Relaxed structures from a DFT study of these cases:
- HfCl4 adsorbed on a full inhibitor layer of diethyl disulfide (bound by Et2S2 → 2 C2H5S*; 2.5 per nm²) on bare Ru(0001)
- the reaction HfCl4 → HfCl3* + Cl* at a full inhibitor layer of diethyl disulfide (bound by Et2S2 → 2 C2H5S*; 2.5 per nm²) on bare Ru(0001)
- the reaction [C2H5S]* + HfCl4 → Cl* + [C2H5S]HfCl3 at a full inhibitor layer of diethyl disulfide (bound by Et2S2 → 2 C2H5S*; 2.5 per nm²) on bare Ru(0001)
- HfCl4 adsorbed on a full inhibitor layer of diethyl disulfide (bound by Et2S2 → 2 C2H5S*; 2.5 per nm²), less one molecule per cell, on bare Ru(0001)
- the reaction HfCl4 → HfCl3* + Cl* at a full inhibitor layer of diethyl disulfide (bound by Et2S2 → 2 C2H5S*; 2.5 per nm²), less one molecule per cell, on bare Ru(0001)

They can include metastable forms and reference structures, such as a clean host or a free molecule. Learned potentials proposed many of the starting structures, and made any amorphous part.

A slab (C12Cl4H30HfRu100S6), relaxed in r2SCAN+rVV10 with the first 50 atoms held:
153
Lattice="13.485 0 0 -6.7425 11.6784 0 0 0 25" pbc="T T F"
Ru 0 1.557 6
Ru 2.697 1.557 6
Ru 5.394 1.557 6
Ru 8.091 1.557 6
Ru 10.788 1.557 6
Ru -1.349 3.893 6
Ru 1.348 3.893 6
Ru 4.045 3.893 6
Ru 6.742 3.893 6
Ru 9.439 3.893 6
Ru -2.697 6.229 6
Ru 0 6.229 6
Ru 2.697 6.229 6
Ru 5.394 6.229 6
Ru 8.091 6.229 6
Ru -4.046 8.564 6
Ru -1.349 8.564 6
Ru 1.348 8.564 6
Ru 4.045 8.564 6
Ru 6.742 8.564 6
Ru -5.394 10.9 6
Ru -2.697 10.9 6
Ru 0 10.9 6
Ru 2.697 10.9 6
Ru 5.394 10.9 6
Ru 1.348 0.779 8.126
Ru 4.045 0.779 8.126
Ru 6.742 0.779 8.126
Ru 9.439 0.779 8.126
Ru 12.136 0.779 8.126
Ru 0 3.114 8.126
Ru 2.697 3.114 8.126
Ru 5.394 3.114 8.126
Ru 8.091 3.114 8.126
Ru 10.788 3.114 8.126
Ru -1.349 5.45 8.126
Ru 1.348 5.45 8.126
Ru 4.045 5.45 8.126
Ru 6.742 5.45 8.126
Ru 9.439 5.45 8.126
Ru -2.697 7.786 8.126
Ru 0 7.786 8.126
Ru 2.697 7.786 8.126
Ru 5.394 7.786 8.126
Ru 8.091 7.786 8.126
Ru -4.046 10.121 8.126
Ru -1.349 10.121 8.126
Ru 1.348 10.121 8.126
Ru 4.045 10.121 8.126
Ru 6.742 10.121 8.126
Ru 5.383 1.565 10.235
Ru 8.09 1.565 10.247
Ru 10.791 1.558 10.231
Ru 1.36 3.879 10.244
Ru 6.741 3.898 10.23
Ru -2.691 6.23 10.233
Ru 2.694 6.226 10.249
Ru -4.053 8.562 10.23
Ru 1.36 8.568 10.239
Ru 4.051 8.56 10.221
Ru -2.704 10.911 10.236
Ru 0.004 10.896 10.227
Ru 2.687 10.899 10.243
Ru 5.406 10.914 10.245
Ru 0.001 1.544 10.251
Ru 2.696 1.549 10.257
Ru -1.343 3.895 10.254
Ru 4.038 3.895 10.256
Ru 9.439 3.899 10.258
Ru -0.003 6.213 10.257
Ru 5.395 6.23 10.263
Ru 8.087 6.239 10.283
Ru -1.351 8.568 10.268
Ru 6.75 8.562 10.265
Ru -5.401 10.888 10.261
Ru 4.043 0.767 12.296
Ru 6.737 0.765 12.292
Ru 9.439 0.781 12.307
Ru 12.16 0.777 12.321
Ru 5.368 3.09 12.318
Ru 8.082 3.12 12.32
Ru 10.788 3.109 12.318
Ru 0.011 3.151 12.271
Ru -1.332 5.418 12.338
Ru 1.363 5.445 12.331
Ru 4.029 5.45 12.294
Ru 6.731 5.478 12.336
Ru 9.453 5.465 12.322
Ru -2.701 7.825 12.316
Ru 0.016 7.782 12.3
Ru 2.691 7.765 12.3
Ru 5.376 7.79 12.3
Ru -3.998 10.116 12.286
Ru -1.382 10.12 12.332
Ru 1.368 10.131 12.314
Ru 4.038 10.083 12.262
Ru 6.707 10.13 12.339
Ru 1.339 0.788 12.396
Ru 2.706 3.075 12.352
Ru 8.091 7.827 12.367
S 10.792 1.533 14.013
S 6.699 3.889 14.001
S -2.659 6.275 14.023
S 0.069 10.944 14.019
S 1.508 6.941 14.098
Cl 5.19 9.318 14.235
S 2.094 1.85 14.353
Hf -4.83 10.768 14.706
H 0.622 3.69 14.819
H 4.344 6.342 14.91
Cl 8.154 8.315 14.899
H 3.398 4.841 15.046
H -0.07 2.132 15.351
C 0.822 2.757 15.36
C 3.616 5.802 15.527
H 7.841 0.616 15.649
C 2.36 6.618 15.712
H 2.307 10.079 15.72
H 9.664 3.53 15.8
C 6.624 3.882 15.848
C 0.565 11.347 15.751
C 10.7 1.642 15.857
C -2.583 6.551 15.853
H -0.61 7.4 15.886
H -2.073 3.667 15.973
H 8.166 5.378 16.046
H -3.097 7.499 16.007
H 9.855 1.016 16.146
H 5.577 3.699 16.095
H -0.638 5.647 16.103
H 6.54 6.029 16.076
H 2.57 7.603 16.13
Cl -2.906 10.668 16.094
H 11.616 1.179 16.227
H 7.214 3.016 16.158
C 10.54 3.084 16.278
H -3.166 5.747 16.301
H 1.624 6.111 16.339
C -1.157 6.577 16.346
C 1.42 10.247 16.336
Cl -6.517 11.295 16.336
H -0.367 11.507 16.295
C 7.152 5.187 16.4
H 0.857 9.313 16.391
H 4.079 5.607 16.5
C 1.332 3.003 16.765
H 2.245 3.601 16.757
H 1.538 2.059 17.271
H 0.577 3.542 17.347
H 1.739 10.513 17.348
H 10.431 3.157 17.364
H -1.147 6.713 17.431
H 7.162 5.16 17.493

A slab (C12Cl4H30HfRu100S6), relaxed in r2SCAN+rVV10 with the first 50 atoms held:
153
Lattice="13.485 0 0 -6.7425 11.6784 0 0 0 25" pbc="T T F"
Ru 0 1.557 6
Ru 2.697 1.557 6
Ru 5.394 1.557 6
Ru 8.091 1.557 6
Ru 10.788 1.557 6
Ru -1.349 3.893 6
Ru 1.348 3.893 6
Ru 4.045 3.893 6
Ru 6.742 3.893 6
Ru 9.439 3.893 6
Ru -2.697 6.229 6
Ru 0 6.229 6
Ru 2.697 6.229 6
Ru 5.394 6.229 6
Ru 8.091 6.229 6
Ru -4.046 8.564 6
Ru -1.349 8.564 6
Ru 1.348 8.564 6
Ru 4.045 8.564 6
Ru 6.742 8.564 6
Ru -5.394 10.9 6
Ru -2.697 10.9 6
Ru 0 10.9 6
Ru 2.697 10.9 6
Ru 5.394 10.9 6
Ru 1.348 0.779 8.126
Ru 4.045 0.779 8.126
Ru 6.742 0.779 8.126
Ru 9.439 0.779 8.126
Ru 12.136 0.779 8.126
Ru 0 3.114 8.126
Ru 2.697 3.114 8.126
Ru 5.394 3.114 8.126
Ru 8.091 3.114 8.126
Ru 10.788 3.114 8.126
Ru -1.349 5.45 8.126
Ru 1.348 5.45 8.126
Ru 4.045 5.45 8.126
Ru 6.742 5.45 8.126
Ru 9.439 5.45 8.126
Ru -2.697 7.786 8.126
Ru 0 7.786 8.126
Ru 2.697 7.786 8.126
Ru 5.394 7.786 8.126
Ru 8.091 7.786 8.126
Ru -4.046 10.121 8.126
Ru -1.349 10.121 8.126
Ru 1.348 10.121 8.126
Ru 4.045 10.121 8.126
Ru 6.742 10.121 8.126
Ru 0.001 1.549 10.246
Ru 10.795 1.554 10.233
Ru -1.337 3.894 10.25
Ru 1.351 3.881 10.24
Ru 6.742 3.9 10.231
Ru 9.437 3.894 10.247
Ru -2.689 6.232 10.234
Ru 0.005 6.216 10.25
Ru 5.39 6.235 10.248
Ru 1.36 8.569 10.241
Ru 4.047 8.561 10.224
Ru -2.693 10.906 10.213
Ru 0 10.897 10.233
Ru 2.693 10.904 10.245
Ru 5.405 10.911 10.235
Ru 2.697 1.548 10.253
Ru 5.4 1.565 10.258
Ru 8.093 1.558 10.259
Ru 4.037 3.885 10.261
Ru 2.691 6.228 10.253
Ru 8.087 6.233 10.256
Ru -4.052 8.564 10.269
Ru -1.362 8.564 10.274
Ru 6.752 8.566 10.264
Ru -5.401 10.897 10.251
Ru 4.003 0.806 12.331
Ru 6.743 0.771 12.318
Ru 9.448 0.776 12.318
Ru 12.172 0.779 12.309
Ru 0.041 3.139 12.282
Ru 2.69 3.132 12.291
Ru 5.364 3.11 12.337
Ru 8.084 3.124 12.316
Ru 10.798 3.111 12.315
Ru -1.324 5.407 12.321
Ru 4.032 5.447 12.287
Ru 9.46 5.444 12.301
Ru 6.735 5.47 12.305
Ru 0.016 7.789 12.303
Ru 2.683 7.768 12.304
Ru 5.374 7.795 12.29
Ru -4.023 10.115 12.285
Ru -1.376 10.11 12.33
Ru 1.36 10.127 12.304
Ru 4.039 10.087 12.265
Ru 6.713 10.123 12.339
Ru 1.363 0.786 12.377
Ru 1.373 5.428 12.364
Ru -2.7 7.809 12.357
Ru 8.068 7.779 12.384
S 10.859 1.554 14.018
S 6.751 3.94 14.004
S -2.656 6.157 14.01
S 0.028 10.86 14.018
S 1.487 6.962 14.106
Cl 5.235 9.366 14.233
S 2.738 0.624 14.29
Hf -4.668 9.854 14.814
Cl 7.879 7.586 14.921
H 2.556 2.899 15.044
H 4.348 6.502 14.977
H -0.024 1.923 15.26
H 3.437 5.013 15.289
H 4.921 2.144 15.479
H 2.526 10.248 15.462
C 2.785 1.961 15.56
H -0.954 3.397 15.551
C 3.631 6.025 15.653
C 2.351 6.825 15.743
C 11.416 1.563 15.778
H 8.652 2.685 15.771
C 7.045 4.098 15.817
C -2.603 5.859 15.828
C 0.414 10.542 15.793
H 8.833 0.218 15.89
C -0.797 2.37 15.888
H 10.58 4.814 15.936
H 7.654 4.999 15.915
H -0.477 5.518 15.877
H 0.163 9.489 15.934
H 11.567 0.514 16.037
H 2.535 7.857 16.049
C 1.864 10.849 16.09
C 4.142 1.974 16.226
H 7.107 1.978 16.237
H -0.958 7.182 16.236
Cl -2.779 9.418 16.177
H 1.979 1.724 16.256
C 7.738 2.862 16.342
H 6.069 4.275 16.272
H -3.367 6.51 16.255
H 10.597 1.976 16.37
C -1.224 6.135 16.38
H 1.626 6.373 16.422
Cl -6.144 10.855 16.426
H -0.287 11.144 16.373
H 4.094 5.959 16.643
H 4.336 1.021 16.725
H -0.446 2.379 16.923
H 4.189 2.769 16.976
H 2.082 10.64 17.142
H 7.993 2.985 17.398
H -1.203 5.914 17.451

A slab (C12H30Ru100S6), relaxed in r2SCAN+rVV10 with the first 50 atoms held:
148
Lattice="13.485 0 0 -6.7425 11.6784 0 0 0 25" pbc="T T F"
Ru 0 1.557 6
Ru 2.697 1.557 6
Ru 5.394 1.557 6
Ru 8.091 1.557 6
Ru 10.788 1.557 6
Ru -1.349 3.893 6
Ru 1.348 3.893 6
Ru 4.045 3.893 6
Ru 6.742 3.893 6
Ru 9.439 3.893 6
Ru -2.697 6.229 6
Ru 0 6.229 6
Ru 2.697 6.229 6
Ru 5.394 6.229 6
Ru 8.091 6.229 6
Ru -4.046 8.564 6
Ru -1.349 8.564 6
Ru 1.348 8.564 6
Ru 4.045 8.564 6
Ru 6.742 8.564 6
Ru -5.394 10.9 6
Ru -2.697 10.9 6
Ru 0 10.9 6
Ru 2.697 10.9 6
Ru 5.394 10.9 6
Ru 1.348 0.779 8.126
Ru 4.045 0.779 8.126
Ru 6.742 0.779 8.126
Ru 9.439 0.779 8.126
Ru 12.136 0.779 8.126
Ru 0 3.114 8.126
Ru 2.697 3.114 8.126
Ru 5.394 3.114 8.126
Ru 8.091 3.114 8.126
Ru 10.788 3.114 8.126
Ru -1.349 5.45 8.126
Ru 1.348 5.45 8.126
Ru 4.045 5.45 8.126
Ru 6.742 5.45 8.126
Ru 9.439 5.45 8.126
Ru -2.697 7.786 8.126
Ru 0 7.786 8.126
Ru 2.697 7.786 8.126
Ru 5.394 7.786 8.126
Ru 8.091 7.786 8.126
Ru -4.046 10.121 8.126
Ru -1.349 10.121 8.126
Ru 1.348 10.121 8.126
Ru 4.045 10.121 8.126
Ru 6.742 10.121 8.126
Ru -0.006 1.551 10.246
Ru 10.795 1.553 10.233
Ru 1.35 3.88 10.234
Ru 6.741 3.894 10.223
Ru 9.435 3.892 10.241
Ru -2.693 6.236 10.231
Ru 5.39 6.236 10.248
Ru 4.054 8.57 10.237
Ru -5.397 10.898 10.25
Ru -0.002 10.895 10.233
Ru 2.711 10.898 10.247
Ru 5.406 10.899 10.245
Ru 2.695 1.555 10.25
Ru 5.399 1.562 10.256
Ru 8.095 1.555 10.264
Ru -1.34 3.896 10.256
Ru 4.041 3.887 10.257
Ru 0.001 6.217 10.259
Ru 2.693 6.233 10.257
Ru 8.083 6.236 10.253
Ru -4.047 8.569 10.266
Ru -1.355 8.566 10.268
Ru 1.364 8.567 10.251
Ru 6.744 8.566 10.255
Ru -2.697 10.903 10.25
Ru 12.181 0.749 12.33
Ru 1.358 0.775 12.344
Ru 3.993 0.805 12.324
Ru 6.742 0.768 12.324
Ru 9.454 0.768 12.325
Ru 0.047 3.14 12.284
Ru 2.696 3.139 12.292
Ru 5.354 3.106 12.344
Ru 8.086 3.127 12.313
Ru 10.797 3.11 12.309
Ru -1.333 5.412 12.336
Ru 4.037 5.454 12.291
Ru 6.735 5.509 12.343
Ru 9.441 5.45 12.305
Ru -2.713 7.818 12.342
Ru 0.014 7.778 12.308
Ru 2.728 7.788 12.349
Ru 5.414 7.799 12.298
Ru 8.038 7.81 12.298
Ru -4.052 10.086 12.315
Ru -1.365 10.099 12.33
Ru 1.376 10.128 12.308
Ru 4.058 10.069 12.287
Ru 6.723 10.105 12.301
Ru 1.366 5.43 12.355
S 10.874 1.577 14.021
S 6.742 3.926 13.989
S -2.734 6.238 14.003
S 0.033 10.835 14.025
S 1.45 6.963 14.086
S 2.689 0.309 14.208
H 2.44 2.549 15.061
H -0.041 2.301 15.186
H 3.399 4.981 15.158
H 4.835 1.936 15.399
H 4.131 6.579 15.354
H 2.508 10.029 15.422
C 2.725 1.606 15.539
H -1.107 3.671 15.487
H 8.562 2.497 15.731
C 11.453 1.74 15.774
C -0.841 2.67 15.835
C 6.976 3.935 15.819
C 3.395 5.888 15.773
C -2.991 6.486 15.81
C 2.019 6.513 15.793
H -2.146 8.463 15.837
C 0.427 10.446 15.79
H 8.929 0.015 15.899
H 9.459 6.819 15.9
H 0.126 9.403 15.906
H 6.981 1.785 16.014
H 7.606 4.804 16.015
H 11.693 0.723 16.09
C 1.898 10.657 16.078
C 4.099 1.678 16.165
H 1.259 5.831 16.178
H -0.983 7.172 16.174
H 1.95 1.322 16.254
C 7.617 2.637 16.259
H 5.988 4.1 16.253
H -2.883 5.501 16.271
C -2.009 7.505 16.344
H 10.605 2.108 16.354
H 1.994 7.442 16.367
H -0.223 11.076 16.401
H 4.381 0.72 16.608
H 3.701 5.622 16.79
H -0.462 2.737 16.859
H 4.121 2.44 16.951
H 2.12 10.406 17.12
H 7.801 2.641 17.337
H -2.156 7.647 17.418
